Relaxed structures from a DFT study of Mg in place of Al at the 180° domain wall on (21-30) in wurtzite AlN

They can include metastable forms and reference structures, such as a clean host or a free molecule. Learned potentials proposed many of the starting structures, and made any amorphous part.

The defect with the wall at one place (Al107MgN108, charge -1), relaxed in r2SCAN+rVV10:
216
Lattice="9.6921 0 0 0 8.5401 0 0 3.0522 28.6031" pbc="T T T"
N 2.539 0.248 0.394
N 7.383 0.249 0.395
Al 4.47 0.259 0.391
Al 9.315 0.259 0.395
N 0.115 2.068 0.746
Al 2.047 2.056 0.741
N 4.96 2.068 0.744
Al 6.892 2.057 0.741
N 2.536 5.746 1.45
Al 4.471 5.748 1.452
N 7.382 5.747 1.451
Al 9.316 5.749 1.453
N 0.128 7.57 1.791
Al 2.028 7.565 1.775
N 4.973 7.57 1.789
Al 6.873 7.566 1.776
N 2.549 2.693 2.491
Al 4.451 2.691 2.482
N 7.395 2.693 2.491
Al 9.297 2.691 2.482
N 0.126 4.517 2.842
Al 2.029 4.522 2.832
N 4.972 4.517 2.842
Al 6.875 4.522 2.833
N 2.547 8.182 3.544
Al 4.452 8.183 3.544
N 7.393 8.182 3.544
Al 9.298 8.183 3.545
N 0.124 1.471 3.896
Al 2.03 1.47 3.895
N 4.97 1.471 3.896
Al 6.876 1.47 3.895
N 2.547 5.13 4.598
Al 4.452 5.128 4.6
N 7.393 5.13 4.598
Al 9.298 5.128 4.6
N 0.124 6.958 4.948
Al 2.031 6.96 4.948
N 4.97 6.958 4.948
Al 6.877 6.96 4.948
N 2.547 2.081 5.654
Al 4.454 2.08 5.656
N 7.393 2.081 5.655
Al 9.3 2.08 5.656
N 0.124 3.91 6.004
Al 2.029 3.911 6.004
N 4.97 3.91 6.005
Al 6.875 3.911 6.004
N 2.547 7.569 6.707
Al 4.453 7.57 6.708
N 7.393 7.569 6.707
Al 9.299 7.57 6.708
N 0.124 0.858 7.059
Al 2.029 0.857 7.059
N 4.97 0.858 7.059
Al 6.875 0.857 7.059
N 2.55 4.523 7.761
Al 4.452 4.518 7.771
N 7.395 4.523 7.761
Al 9.299 4.518 7.771
N 0.126 6.347 8.11
Al 2.029 6.349 8.121
N 4.972 6.347 8.111
Al 6.874 6.349 8.121
N 2.551 1.469 8.815
Al 4.451 1.474 8.829
N 7.396 1.469 8.815
Al 9.297 1.474 8.828
N 0.114 3.293 9.151
Al 2.048 3.291 9.151
N 4.959 3.293 9.153
Al 6.893 3.291 9.152
N 2.538 6.971 9.857
Al 4.47 6.983 9.862
N 7.383 6.973 9.857
Al 9.315 6.984 9.859
N 0.116 8.79 10.209
Al 2.047 8.78 10.213
N 4.961 8.791 10.211
Al 6.892 8.781 10.214
Al 0.214 3.921 10.989
N 2.147 3.909 10.975
Al 5.06 3.921 10.992
N 6.992 3.91 10.976
Al 2.639 5.717 11.339
N 4.57 5.73 11.326
Al 7.484 5.718 11.339
N 9.416 5.73 11.318
N 2.148 9.407 12.034
N 6.993 9.408 12.035
Al 0.213 9.41 12.052
Al 5.059 9.41 12.055
Al 2.655 2.687 12.378
N 4.556 2.692 12.374
Al 7.502 2.687 12.377
N 9.402 2.691 12.368
Al 0.234 6.352 13.069
N 2.137 6.354 13.07
Al 5.077 6.351 13.081
N 6.978 6.354 13.07
Al 2.654 8.181 13.434
N 4.556 8.177 13.428
Al 7.5 8.181 13.433
N 9.403 8.174 13.421
Al 0.228 3.303 14.144
N 2.135 3.302 14.129
Al 5.078 3.304 14.149
N 6.983 3.303 14.131
Al 2.652 5.131 14.496
N 4.556 5.132 14.478
Al 7.503 5.135 14.493
N 9.406 5.138 14.451
Al 0.231 8.782 15.198
N 2.137 8.787 15.184
Al 5.075 8.789 15.204
N 6.979 8.787 15.184
N 4.556 2.078 15.536
N 9.406 2.06 15.518
Al 2.65 2.079 15.55
Al 7.502 2.076 15.55
Al 0.228 5.73 16.238
N 2.142 5.743 16.24
N 6.97 5.752 16.231
Al 5.073 5.744 16.252
Al 2.646 7.57 16.611
N 4.552 7.574 16.601
Al 7.502 7.571 16.608
N 9.407 7.572 16.599
Al 0.228 2.702 17.288
N 2.143 2.688 17.299
Al 5.072 2.689 17.311
N 6.969 2.676 17.298
N 9.371 4.477 17.509
N 4.576 4.518 17.643
Al 7.508 4.513 17.64
Al 2.659 4.525 17.677
Al 0.226 8.203 18.387
N 2.14 8.183 18.363
Al 5.073 8.188 18.371
N 6.971 8.188 18.352
Al 2.644 10.012 18.722
N 4.551 10.017 18.721
Al 7.505 10.012 18.718
N 9.409 10.041 18.711
Mg 0.178 5.129 19.424
N 2.259 5.127 19.425
Al 5.062 5.131 19.427
N 6.998 5.127 19.425
Al 2.657 6.945 19.775
N 4.575 6.979 19.784
Al 7.508 6.981 19.783
N 9.373 7.11 19.81
Al 0.224 10.617 20.508
N 2.139 10.612 20.489
Al 5.075 10.615 20.486
N 6.973 10.598 20.484
Al 2.657 3.916 20.824
N 4.576 3.899 20.855
Al 7.509 3.892 20.853
N 9.372 3.813 20.96
Al 0.229 7.582 21.538
Al 5.073 7.572 21.545
N 2.143 7.568 21.551
N 6.969 7.569 21.564
Al 2.649 9.397 21.892
N 4.554 9.401 21.908
Al 7.506 9.393 21.895
N 9.408 9.394 21.933
Al 0.228 4.496 22.61
N 2.142 4.515 22.613
Al 5.074 4.517 22.603
N 6.97 4.521 22.624
Al 2.647 6.345 22.947
Al 7.502 6.345 22.948
N 4.553 6.348 22.963
N 9.408 6.343 22.965
Al 0.228 10.014 23.666
N 2.137 10.01 23.67
Al 5.075 10.011 23.656
N 6.981 10.011 23.669
Al 2.653 3.3 24.006
N 4.557 3.298 24.026
Al 7.504 3.302 24.009
N 9.406 3.297 24.055
Al 0.229 6.957 24.708
N 2.135 6.958 24.724
Al 5.076 6.959 24.707
N 6.982 6.958 24.725
Al 2.654 8.786 25.059
N 4.559 8.787 25.076
Al 7.502 8.786 25.059
N 9.405 8.786 25.084
Al 0.233 3.908 25.786
N 2.136 3.913 25.784
Al 5.076 3.908 25.774
N 6.978 3.913 25.785
Al 2.655 5.739 26.123
N 4.557 5.738 26.13
Al 7.501 5.739 26.124
N 9.403 5.738 26.136
Al 0.232 9.404 26.833
N 2.134 9.399 26.834
Al 5.079 9.404 26.829
N 6.979 9.4 26.834
Al 2.637 11.22 27.155
N 4.571 11.223 27.174
Al 7.483 11.221 27.156
N 9.418 11.222 27.182
Al 0.215 6.375 27.867
N 2.147 6.361 27.879
Al 5.06 6.374 27.864
N 6.992 6.362 27.879
Al 2.637 8.17 28.215
N 4.569 8.182 28.23
Al 7.483 8.171 28.215
N 9.415 8.181 28.233

The defect with the wall at one place (Al107MgN108, charge -1), relaxed in r2SCAN+rVV10:
216
Lattice="9.6921 0 0 0 8.5401 0 0 3.0522 28.6031" pbc="T T T"
N 2.54 0.248 0.373
N 7.386 0.247 0.372
Al 4.472 0.259 0.39
Al 9.318 0.259 0.387
N 0.116 2.069 0.715
Al 2.049 2.056 0.736
N 4.962 2.068 0.723
Al 6.894 2.055 0.737
N 2.539 5.746 1.432
N 7.384 5.745 1.431
Al 9.319 5.748 1.45
Al 4.473 5.749 1.452
N 0.13 7.569 1.765
Al 2.03 7.565 1.775
N 4.976 7.57 1.771
Al 6.877 7.565 1.775
N 2.555 2.693 2.467
Al 4.455 2.69 2.478
N 7.396 2.693 2.468
Al 9.298 2.691 2.467
N 0.129 4.513 2.818
Al 2.033 4.52 2.831
N 4.976 4.516 2.825
Al 6.878 4.52 2.831
N 2.549 8.182 3.528
Al 4.454 8.183 3.546
N 7.397 8.181 3.526
Al 9.304 8.182 3.541
N 0.125 1.477 3.849
Al 2.029 1.473 3.891
N 4.976 1.471 3.875
Al 6.881 1.47 3.893
N 2.553 5.127 4.581
Al 4.457 5.127 4.601
N 7.395 5.126 4.582
Al 9.301 5.12 4.596
N 0.126 6.939 4.915
Al 2.03 6.955 4.948
N 4.976 6.957 4.933
Al 6.882 6.958 4.948
N 2.562 2.092 5.628
Al 4.458 2.083 5.65
N 7.39 2.082 5.637
Al 9.304 2.069 5.636
N 0.124 3.911 5.996
Al 2.03 3.91 6.006
N 4.98 3.914 5.998
Al 6.886 3.909 6.008
N 2.563 7.555 6.696
Al 4.46 7.569 6.708
N 7.389 7.567 6.696
Al 9.303 7.582 6.685
N 0.16 0.816 6.906
Al 2.024 0.853 7.038
N 4.956 0.858 7.04
Al 6.874 0.865 7.075
N 2.561 4.528 7.75
Al 4.459 4.528 7.768
N 7.392 4.522 7.761
Al 9.306 4.543 7.784
N 0.123 6.38 8.108
Al 2.027 6.352 8.115
N 4.981 6.356 8.118
Al 6.888 6.351 8.119
N 2.532 1.466 8.823
Al 4.468 1.47 8.825
N 7.274 1.466 8.823
Mg 9.354 1.469 8.823
Al 2.023 3.322 9.18
N 4.957 3.318 9.182
Al 6.875 3.284 9.172
N 0.159 3.451 9.208
N 2.559 6.938 9.882
Al 4.457 6.955 9.884
N 7.393 6.951 9.886
Al 9.309 6.956 9.905
Al 6.875 8.796 10.221
Al 2.023 8.771 10.251
N 4.956 8.778 10.252
N 0.16 8.692 10.357
Al 4.46 3.911 10.942
N 7.389 3.907 10.949
Al 9.304 3.921 10.936
N 2.563 3.908 10.962
N 0.124 5.733 11.331
Al 2.026 5.733 11.293
N 4.978 5.74 11.306
Al 6.883 5.736 11.289
N 2.562 9.4 12.021
Al 4.459 9.396 12
N 7.39 9.394 12.01
Al 9.304 9.375 12.007
Al 2.03 2.684 12.346
Al 6.885 2.684 12.344
N 0.124 2.682 12.362
N 4.979 2.687 12.36
Al 4.457 6.35 13.053
N 7.396 6.349 13.068
N 2.551 6.351 13.067
Al 9.304 6.353 13.063
Al 2.028 8.181 13.407
N 4.975 8.177 13.423
Al 6.879 8.179 13.403
N 0.126 8.176 13.452
N 2.55 3.297 14.123
Al 4.456 3.298 14.104
N 7.397 3.297 14.122
Al 9.303 3.296 14.105
N 0.127 5.125 14.481
Al 2.031 5.125 14.457
N 4.973 5.126 14.474
Al 6.878 5.124 14.456
N 2.555 8.792 15.182
Al 4.456 8.786 15.171
N 7.396 8.792 15.181
Al 9.299 8.787 15.183
N 0.129 2.077 15.533
Al 2.031 2.078 15.522
N 4.975 2.076 15.528
Al 6.877 2.078 15.52
N 2.553 5.738 16.231
Al 4.453 5.743 16.227
N 7.399 5.737 16.231
Al 9.3 5.742 16.23
N 0.114 7.561 16.579
Al 2.049 7.56 16.553
N 4.961 7.561 16.571
Al 6.895 7.559 16.552
N 2.54 2.7 17.276
Al 4.472 2.712 17.262
N 7.385 2.7 17.276
Al 9.318 2.713 17.264
N 0.117 4.52 17.63
Al 2.049 4.509 17.612
N 4.963 4.52 17.627
Al 6.895 4.508 17.612
Al 0.217 8.19 18.395
N 2.149 8.18 18.395
Al 5.062 8.19 18.391
N 6.994 8.179 18.394
Al 2.641 9.988 18.741
N 4.572 9.999 18.745
Al 7.485 9.986 18.741
N 9.417 9.999 18.746
Al 0.216 5.139 19.453
N 2.151 5.137 19.451
Al 5.062 5.139 19.452
N 6.996 5.137 19.451
Al 2.659 6.956 19.776
N 4.559 6.961 19.79
Al 7.504 6.956 19.776
N 9.405 6.96 19.791
Al 0.235 10.621 20.483
N 2.137 10.623 20.491
Al 5.081 10.621 20.482
N 6.983 10.623 20.491
Al 2.657 3.912 20.833
N 4.56 3.907 20.842
Al 7.503 3.912 20.833
N 9.406 3.907 20.843
Al 0.235 7.573 21.546
N 2.139 7.572 21.545
Al 5.081 7.573 21.545
N 6.985 7.572 21.544
Al 2.657 9.401 21.895
N 4.562 9.401 21.896
Al 7.503 9.4 21.895
N 9.408 9.401 21.897
Al 0.234 4.519 22.6
N 2.139 4.52 22.599
Al 5.08 4.519 22.6
N 6.985 4.52 22.599
N 4.562 6.349 22.949
N 9.408 6.349 22.949
Al 2.656 6.35 22.948
Al 7.502 6.35 22.948
Al 0.233 10.01 23.656
N 2.139 10.012 23.655
Al 5.079 10.01 23.656
N 6.985 10.012 23.655
Al 2.657 3.301 24.004
N 4.562 3.3 24.005
Al 7.503 3.301 24.004
N 9.408 3.3 24.005
Al 0.234 6.96 24.708
N 2.139 6.959 24.707
Al 5.08 6.96 24.709
N 6.985 6.959 24.707
Al 2.658 8.788 25.06
N 4.562 8.788 25.06
Al 7.504 8.787 25.06
N 9.409 8.788 25.059
Al 0.234 3.908 25.771
N 2.137 3.913 25.762
Al 5.08 3.908 25.772
N 6.983 3.913 25.761
Al 2.658 5.74 26.121
N 4.56 5.737 26.112
Al 7.504 5.739 26.121
N 9.406 5.737 26.11
Al 0.235 9.405 26.829
N 2.136 9.4 26.815
Al 5.081 9.404 26.829
N 6.981 9.399 26.815
Al 2.639 11.222 27.152
N 4.573 11.223 27.153
Al 7.484 11.221 27.152
N 9.418 11.223 27.151
Al 0.218 6.374 27.859
N 2.15 6.363 27.857
Al 5.062 6.373 27.863
N 6.994 6.362 27.857
Al 2.64 8.171 28.214
N 4.572 8.181 28.212
Al 7.485 8.17 28.214
N 9.417 8.181 28.209

The defect with the wall at one place (Al107MgN108, charge -1), relaxed in r2SCAN+rVV10:
216
Lattice="9.6921 0 0 0 8.5401 0 0 3.0522 28.6031" pbc="T T T"
N 2.538 0.248 0.381
N 7.384 0.248 0.381
Al 4.47 0.259 0.388
Al 9.316 0.259 0.388
N 0.115 2.068 0.733
Al 2.047 2.056 0.738
N 4.961 2.068 0.733
Al 6.893 2.056 0.738
N 2.537 5.746 1.438
Al 4.471 5.748 1.449
N 7.382 5.746 1.439
Al 9.317 5.748 1.449
N 0.128 7.57 1.776
Al 2.029 7.565 1.772
N 4.974 7.57 1.777
Al 6.874 7.565 1.773
N 2.55 2.692 2.479
Al 4.452 2.69 2.479
N 7.396 2.692 2.48
Al 9.298 2.69 2.479
N 0.127 4.516 2.828
Al 2.03 4.521 2.829
N 4.973 4.516 2.83
Al 6.876 4.521 2.829
N 2.548 8.181 3.532
Al 4.452 8.182 3.542
N 7.394 8.181 3.532
Al 9.298 8.182 3.542
N 0.125 1.47 3.883
Al 2.031 1.469 3.892
N 4.971 1.47 3.884
Al 6.877 1.469 3.893
N 2.549 5.13 4.585
Al 4.454 5.128 4.596
N 7.394 5.13 4.586
Al 9.299 5.129 4.594
N 0.125 6.958 4.936
Al 2.032 6.959 4.945
N 4.971 6.958 4.938
Al 6.878 6.96 4.947
N 2.549 2.08 5.643
N 7.394 2.08 5.644
Al 4.455 2.079 5.654
Al 9.301 2.079 5.652
N 0.126 3.909 5.985
Al 2.031 3.91 5.998
N 4.972 3.909 5.991
Al 6.877 3.91 6
N 2.549 7.568 6.696
Al 4.455 7.569 6.708
N 7.394 7.568 6.697
Al 9.3 7.569 6.707
N 0.123 0.857 7.046
N 4.973 0.857 7.049
Al 2.028 0.856 7.057
Al 6.878 0.857 7.061
N 2.555 4.523 7.745
N 7.396 4.522 7.749
Al 4.455 4.518 7.766
Al 9.3 4.516 7.759
N 0.127 6.342 8.097
Al 2.029 6.346 8.117
N 4.974 6.346 8.104
Al 6.876 6.348 8.121
N 2.554 1.466 8.802
Al 4.451 1.473 8.826
N 7.397 1.469 8.812
Al 9.301 1.475 8.831
N 0.125 3.297 9.117
Al 2.054 3.291 9.144
N 4.956 3.292 9.14
Al 6.891 3.294 9.152
N 2.539 6.965 9.848
Al 4.467 6.978 9.863
N 7.385 6.97 9.851
Al 9.319 6.976 9.859
N 0.127 8.773 10.186
Al 2.052 8.774 10.207
N 4.957 8.787 10.202
Al 6.889 8.776 10.216
Al 0.214 3.911 10.971
N 2.155 3.908 10.963
Al 5.053 3.925 10.989
N 6.974 3.923 10.964
Al 2.628 5.715 11.342
N 4.56 5.734 11.332
Al 7.487 5.717 11.343
N 9.42 5.732 11.327
Al 0.214 9.42 12.026
N 2.159 9.402 12.026
N 6.973 9.393 12.036
Al 5.051 9.408 12.052
N 9.367 2.648 12.224
Al 2.661 2.69 12.387
N 4.571 2.69 12.363
Al 7.507 2.678 12.35
Al 0.227 6.374 13.099
N 2.137 6.354 13.08
Al 5.075 6.359 13.084
N 6.97 6.361 13.07
Al 2.644 8.183 13.433
N 4.547 8.183 13.441
Al 7.505 8.185 13.431
N 9.407 8.209 13.428
Mg 0.177 3.302 14.142
N 2.256 3.297 14.139
Al 5.064 3.304 14.147
N 6.999 3.298 14.142
Al 2.657 5.114 14.492
N 4.575 5.15 14.501
Al 7.508 5.151 14.501
N 9.372 5.283 14.526
Al 0.224 8.787 15.226
N 2.138 8.781 15.204
Al 5.075 8.785 15.205
N 6.972 8.768 15.201
Al 2.655 2.086 15.538
N 4.575 2.069 15.57
Al 7.508 2.062 15.568
N 9.372 1.983 15.675
N 2.142 5.738 16.267
Al 5.071 5.742 16.261
N 6.968 5.739 16.281
Al 0.228 5.752 16.254
Al 2.648 7.568 16.608
N 4.553 7.571 16.625
Al 7.505 7.564 16.611
N 9.407 7.564 16.649
Al 0.227 2.667 17.325
N 2.141 2.685 17.329
Al 5.072 2.688 17.319
N 6.969 2.691 17.34
Al 2.646 4.516 17.662
N 4.552 4.519 17.679
Al 7.501 4.516 17.664
N 9.407 4.513 17.681
Al 0.228 8.184 18.38
N 2.136 8.18 18.386
Al 5.075 8.181 18.371
N 6.979 8.181 18.385
Al 2.651 10.009 18.724
N 4.556 10.007 18.741
Al 7.502 10.011 18.728
N 9.405 10.006 18.77
Al 0.228 5.127 19.424
N 2.134 5.13 19.44
Al 5.075 5.128 19.424
N 6.981 5.13 19.441
Al 2.651 6.959 19.778
N 4.558 6.958 19.791
Al 7.499 6.959 19.779
N 9.404 6.957 19.798
Al 0.231 10.619 20.497
N 2.138 10.621 20.502
Al 5.074 10.619 20.486
N 6.979 10.621 20.502
Al 2.652 3.911 20.835
N 4.558 3.91 20.847
Al 7.499 3.91 20.836
N 9.404 3.91 20.852
Al 0.229 7.569 21.543
Al 5.076 7.569 21.539
N 2.136 7.57 21.552
N 6.981 7.571 21.552
Al 2.654 9.4 21.894
N 4.559 9.398 21.905
Al 7.499 9.4 21.895
N 9.405 9.398 21.913
Al 0.23 4.52 22.598
N 2.136 4.521 22.607
Al 5.076 4.519 22.596
N 6.981 4.521 22.607
Al 2.653 6.35 22.949
Al 7.499 6.35 22.949
N 4.559 6.349 22.957
N 9.405 6.349 22.96
Al 0.23 10.009 23.659
N 2.137 10.011 23.665
Al 5.075 10.009 23.656
N 6.982 10.011 23.665
Al 2.654 3.301 24.003
N 4.559 3.3 24.013
Al 7.5 3.301 24.004
N 9.405 3.3 24.015
Al 0.231 6.96 24.71
N 2.136 6.959 24.717
Al 5.077 6.96 24.708
N 6.982 6.959 24.717
Al 2.655 8.787 25.06
N 4.56 8.788 25.069
Al 7.501 8.787 25.06
N 9.406 8.788 25.071
Al 0.231 3.908 25.771
N 2.134 3.913 25.77
Al 5.077 3.908 25.77
N 6.98 3.913 25.77
Al 2.656 5.739 26.122
N 4.558 5.737 26.121
Al 7.501 5.739 26.122
N 9.404 5.737 26.122
Al 0.233 9.404 26.83
N 2.134 9.399 26.824
Al 5.079 9.404 26.829
N 6.979 9.399 26.824
Al 2.637 11.221 27.151
N 4.571 11.224 27.161
Al 7.482 11.221 27.152
N 9.417 11.224 27.162
Al 0.215 6.373 27.863
N 2.147 6.361 27.867
Al 5.061 6.373 27.863
N 6.993 6.361 27.867
Al 2.638 8.17 28.213
N 4.569 8.181 28.219
Al 7.483 8.17 28.213
N 9.415 8.181 28.22

The defect with the wall at one place (Al107MgN108, charge -1), relaxed in r2SCAN+rVV10:
216
Lattice="9.6921 0 0 0 8.5401 0 0 3.0522 28.6031" pbc="T T T"
N 2.537 0.248 0.381
N 7.383 0.248 0.381
Al 4.469 0.259 0.388
Al 9.315 0.259 0.388
N 0.114 2.068 0.733
Al 2.046 2.056 0.738
N 4.96 2.068 0.733
Al 6.892 2.056 0.738
N 2.535 5.746 1.438
Al 4.47 5.748 1.449
N 7.381 5.746 1.438
Al 9.315 5.748 1.449
N 0.127 7.57 1.777
Al 2.027 7.565 1.772
N 4.973 7.57 1.777
Al 6.873 7.565 1.772
N 2.548 2.692 2.479
Al 4.45 2.69 2.479
N 7.394 2.693 2.479
Al 9.296 2.69 2.478
N 0.126 4.517 2.828
Al 2.029 4.522 2.829
N 4.972 4.516 2.83
Al 6.874 4.522 2.829
N 2.546 8.181 3.532
Al 4.451 8.182 3.542
N 7.392 8.181 3.532
Al 9.297 8.182 3.542
N 0.123 1.47 3.882
Al 2.029 1.469 3.892
N 4.969 1.47 3.883
Al 6.875 1.469 3.892
N 2.547 5.13 4.586
Al 4.451 5.129 4.596
N 7.392 5.13 4.585
Al 9.297 5.129 4.594
N 0.123 6.959 4.937
Al 2.03 6.96 4.946
N 4.969 6.959 4.938
Al 6.876 6.96 4.946
N 2.547 2.08 5.641
N 7.392 2.08 5.642
Al 4.452 2.079 5.652
Al 9.298 2.079 5.65
N 0.124 3.908 5.985
Al 2.029 3.91 6.001
N 4.969 3.908 5.99
Al 6.874 3.91 6
N 2.546 7.57 6.698
Al 4.453 7.569 6.71
N 7.392 7.571 6.697
Al 9.299 7.569 6.709
N 0.122 0.859 7.045
N 4.971 0.859 7.048
Al 2.027 0.86 7.058
Al 6.876 0.861 7.061
N 2.548 4.518 7.748
N 7.391 4.52 7.745
Al 4.451 4.52 7.761
Al 9.297 4.519 7.752
N 0.122 6.344 8.098
Al 2.027 6.344 8.113
N 4.97 6.347 8.104
Al 6.875 6.347 8.113
N 2.549 1.471 8.804
Al 4.45 1.468 8.824
N 7.395 1.473 8.811
Al 9.301 1.467 8.828
N 0.127 3.302 9.134
Al 2.028 3.299 9.177
N 4.969 3.296 9.151
Al 6.87 3.303 9.171
N 2.551 6.95 9.86
Al 4.447 6.962 9.883
N 7.395 6.961 9.86
Al 9.299 6.958 9.882
N 0.126 8.765 10.182
Al 2.054 8.773 10.202
N 4.954 8.781 10.198
Al 6.889 8.78 10.21
N 2.548 3.919 10.905
Al 4.479 3.933 10.917
N 7.359 3.939 10.894
Al 9.301 3.925 10.894
N 0.113 5.74 11.264
Al 2.042 5.721 11.272
N 4.954 5.748 11.266
Al 6.885 5.737 11.269
Al 0.22 9.418 12.021
N 2.162 9.393 12.022
Al 5.054 9.41 12.048
N 6.974 9.385 12.032
N 9.389 2.636 12.241
Al 2.644 2.67 12.407
N 4.591 2.682 12.372
Al 7.498 2.657 12.375
Al 0.214 6.382 13.123
N 2.156 6.354 13.092
Al 5.056 6.369 13.112
N 6.981 6.366 13.087
Al 2.649 8.175 13.432
N 4.548 8.188 13.442
Al 7.509 8.178 13.429
N 9.409 8.211 13.429
Mg 0.182 3.303 14.137
N 2.257 3.296 14.142
Al 5.068 3.302 14.14
N 7 3.299 14.144
Al 2.66 5.114 14.486
N 4.575 5.146 14.503
Al 7.511 5.154 14.494
N 9.373 5.278 14.529
Al 0.227 8.789 15.228
N 2.141 8.781 15.204
Al 5.078 8.788 15.207
N 6.976 8.77 15.201
Al 2.659 2.085 15.541
N 4.577 2.071 15.571
Al 7.512 2.062 15.572
N 9.374 1.985 15.677
N 2.145 5.736 16.267
Al 5.075 5.741 16.264
N 6.971 5.738 16.28
Al 0.231 5.751 16.257
Al 2.65 7.566 16.607
N 4.556 7.571 16.624
Al 7.507 7.563 16.61
N 9.409 7.563 16.649
Al 0.229 2.666 17.327
N 2.143 2.685 17.33
Al 5.075 2.688 17.319
N 6.972 2.691 17.341
Al 2.648 4.516 17.663
N 4.554 4.518 17.68
Al 7.503 4.516 17.665
N 9.409 4.513 17.682
Al 0.229 8.183 18.381
N 2.138 8.179 18.385
Al 5.076 8.181 18.371
N 6.982 8.181 18.385
Al 2.653 10.009 18.724
N 4.558 10.007 18.742
Al 7.504 10.011 18.728
N 9.407 10.005 18.77
Al 0.229 5.127 19.425
N 2.136 5.129 19.441
Al 5.077 5.128 19.425
N 6.982 5.13 19.442
Al 2.653 6.959 19.778
N 4.559 6.958 19.791
Al 7.5 6.959 19.779
N 9.405 6.957 19.798
Al 0.232 10.619 20.498
N 2.139 10.62 20.502
Al 5.076 10.619 20.486
N 6.98 10.62 20.502
Al 2.654 3.91 20.835
N 4.559 3.909 20.847
Al 7.5 3.91 20.836
N 9.405 3.909 20.852
Al 0.23 7.569 21.543
Al 5.077 7.569 21.54
N 2.137 7.57 21.552
N 6.982 7.57 21.552
Al 2.654 9.399 21.895
N 4.56 9.398 21.905
Al 7.5 9.4 21.895
N 9.405 9.397 21.913
Al 0.23 4.52 22.599
N 2.137 4.521 22.607
Al 5.076 4.519 22.596
N 6.982 4.521 22.608
Al 2.654 6.35 22.949
Al 7.5 6.35 22.949
N 4.559 6.349 22.957
N 9.405 6.349 22.96
Al 0.23 10.009 23.66
N 2.137 10.011 23.665
Al 5.076 10.009 23.656
N 6.982 10.011 23.665
Al 2.654 3.301 24.004
N 4.559 3.3 24.013
Al 7.5 3.301 24.004
N 9.405 3.3 24.015
Al 0.231 6.96 24.71
N 2.136 6.959 24.717
Al 5.077 6.96 24.708
N 6.982 6.959 24.717
Al 2.655 8.787 25.06
N 4.56 8.788 25.069
Al 7.501 8.787 25.06
N 9.405 8.787 25.072
Al 0.231 3.908 25.771
N 2.134 3.913 25.77
Al 5.077 3.908 25.77
N 6.98 3.913 25.77
Al 2.655 5.739 26.122
N 4.557 5.737 26.121
Al 7.501 5.739 26.122
N 9.403 5.737 26.122
Al 0.232 9.404 26.83
N 2.133 9.399 26.824
Al 5.079 9.404 26.829
N 6.979 9.399 26.824
Al 2.636 11.221 27.151
N 4.571 11.224 27.162
Al 7.482 11.221 27.152
N 9.416 11.224 27.162
Al 0.214 6.373 27.863
N 2.146 6.361 27.867
Al 5.06 6.373 27.863
N 6.992 6.361 27.867
Al 2.637 8.17 28.213
N 4.569 8.181 28.219
Al 7.482 8.17 28.213
N 9.414 8.181 28.22
